Relaxed structures from a DFT study of Mn substituting for Al at the (101)[010] symmetric tilt grain boundary in θ-CuAl2

They can include metastable forms and reference structures, such as a clean host or a free molecule. Learned potentials proposed many of the starting structures, and made any amorphous part.

A bicrystal and its third vector (Al111Cu56Mn, net moment 3.9 μB), relaxed in r2SCAN:
168
Lattice="9.0021 -3.8423 0.0025 6.0014 7.6847 -0.0036 0.0016 -0.0138 26.4806" pbc="T T T"
Cu 6.035 -1.51 0.007
Al 4.073 0.079 0.009
Al 10.076 0.079 0.01
Al 0.995 0.953 0.005
Al 6.995 0.957 0.004
Cu 3.035 2.333 0.004
Cu 9.036 2.332 0.005
Al 7.075 3.921 0.006
Al 13.075 3.92 0.004
Al 3.993 4.799 0.002
Al 9.997 4.796 0.005
Cu 6.035 6.174 0.003
Al 8.06 -1.412 1.564
Al 5.06 2.431 1.564
Al 11.061 2.431 1.566
Al 8.058 6.271 1.564
Cu 8.964 -3.808 1.957
Cu 5.965 0.035 1.952
Cu 11.967 0.037 1.956
Cu 8.966 3.878 1.955
Al 2.093 1.571 2.365
Al 8.095 1.571 2.367
Al 5.094 5.413 2.366
Al 11.097 5.411 2.366
Al 3.966 0.07 3.494
Al 9.968 0.068 3.495
Al 6.966 3.911 3.492
Al 12.968 3.909 3.498
Cu 8.999 -2.266 3.805
Cu 5.999 1.576 3.803
Cu 12 1.576 3.809
Cu 9.001 5.42 3.804
Al 6.96 -0.772 4.168
Al 3.962 3.073 4.167
Al 9.963 3.073 4.17
Al 6.96 6.915 4.167
Al 2.043 1.581 5.355
Al 8.039 1.579 5.352
Al 5.037 5.425 5.36
Al 11.042 5.42 5.361
Cu 3.005 -0.762 5.688
Cu 9.004 -0.765 5.687
Cu 6.004 3.08 5.689
Cu 12.004 3.077 5.696
Al 8.041 -3.101 6.037
Al 5.051 0.738 6.034
Al 11.048 0.735 6.037
Al 8.038 4.588 6.028
Al 6.97 -0.755 7.226
Al 3.968 3.086 7.222
Al 9.963 3.094 7.214
Al 6.967 6.934 7.218
Cu 3.014 0.744 7.56
Cu 9.014 0.751 7.553
Cu 5.995 4.602 7.56
Cu 12.011 4.586 7.574
Al 3.981 -1.594 7.892
Al 9.993 -1.591 7.883
Al 12.945 2.23 7.91
Al 6.97 2.253 7.884
Al 8.06 -3.082 9.087
Al 5.065 0.742 9.089
Al 8.04 4.615 9.065
Al 11.014 0.746 9.16
Cu 3.037 2.231 9.443
Cu 8.995 2.276 9.415
Cu 5.991 6.098 9.446
Cu 6.025 -1.6 9.462
Al 8.067 -0.078 9.748
Al 2.04 -0.088 9.751
Al 5.065 3.745 9.76
Al 11.029 3.745 9.776
Al 3.913 -1.587 10.889
Al 9.941 -1.58 10.88
Al 6.95 2.238 10.894
Al 12.888 2.225 10.911
Cu 6.058 -0.065 11.309
Cu 3.092 3.743 11.308
Cu 9.017 3.805 11.272
Cu 6.045 7.635 11.295
Al 6.932 -2.479 11.706
Mn 9.794 1.23 11.725
Al 3.949 1.372 11.706
Al 6.949 5.231 11.681
Al 10.914 3.686 13.116
Al 5.007 -0.986 13.25
Al 10.959 -0.921 13.247
Al 8.042 2.846 13.235
Al 14.037 2.829 13.25
Cu 8.974 5.319 13.248
Cu 8.962 -2.383 13.255
Al 1.933 -0.105 13.273
Cu 5.975 1.473 13.257
Cu 11.992 1.46 13.253
Al 4.945 3.718 13.258
Al 7.913 -0.143 13.371
Al 6.92 -2.508 14.807
Al 3.931 1.364 14.803
Al 9.96 1.382 14.765
Al 6.954 5.209 14.807
Cu 6.038 -0.08 15.211
Cu 3.053 3.758 15.209
Cu 9.052 3.779 15.199
Cu 6.042 7.601 15.206
Al 3.925 -1.612 15.611
Al 9.938 -1.632 15.603
Al 6.927 2.236 15.587
Al 12.924 2.223 15.607
Al 2.048 -0.113 16.737
Al 8.055 -0.119 16.72
Al 5.055 3.727 16.731
Al 11.05 3.733 16.738
Cu 9.021 2.218 17.025
Cu 6.019 -1.621 17.055
Cu 3.022 2.22 17.054
Cu 6.016 6.066 17.052
Al 8.053 -3.113 17.414
Al 5.057 0.728 17.415
Al 11.056 0.726 17.402
Al 8.054 4.569 17.408
Al 3.976 -1.626 18.602
Al 9.98 -1.624 18.597
Al 6.981 2.222 18.59
Al 12.974 2.22 18.598
Cu 3.011 0.719 18.932
Cu 9.012 0.721 18.916
Cu 6.009 4.562 18.926
Cu 12.012 4.563 18.932
Al 6.97 -0.78 19.269
Al 3.97 3.058 19.273
Al 9.97 3.058 19.264
Al 6.97 6.903 19.271
Al 8.044 -3.132 20.463
Al 5.046 0.71 20.459
Al 11.044 0.711 20.456
Al 8.047 4.549 20.455
Cu 3.004 -0.796 20.802
Cu 9.006 -0.792 20.797
Cu 6.006 3.048 20.798
Cu 12.005 3.047 20.801
Al 2.04 1.549 21.134
Al 8.043 1.55 21.127
Al 5.042 5.393 21.131
Al 11.043 5.391 21.135
Al 6.963 -0.8 22.319
Al 3.963 3.042 22.318
Al 9.962 3.041 22.321
Al 6.961 6.882 22.319
Cu 9 -2.295 22.682
Cu 6.001 1.547 22.681
Cu 12.002 1.546 22.682
Cu 9 5.388 22.682
Al 3.968 0.038 22.994
Al 9.968 0.04 22.99
Al 6.967 3.881 22.992
Al 12.969 3.88 22.996
Al 2.095 1.542 24.124
Al 8.096 1.542 24.122
Al 5.093 5.385 24.122
Al 11.098 5.383 24.123
Cu 8.968 -3.836 24.533
Cu 5.966 0.006 24.53
Cu 11.966 0.007 24.533
Cu 8.966 3.848 24.531
Al 8.062 -1.442 24.925
Al 5.062 2.403 24.923
Al 11.063 2.402 24.925
Al 8.062 6.244 24.922
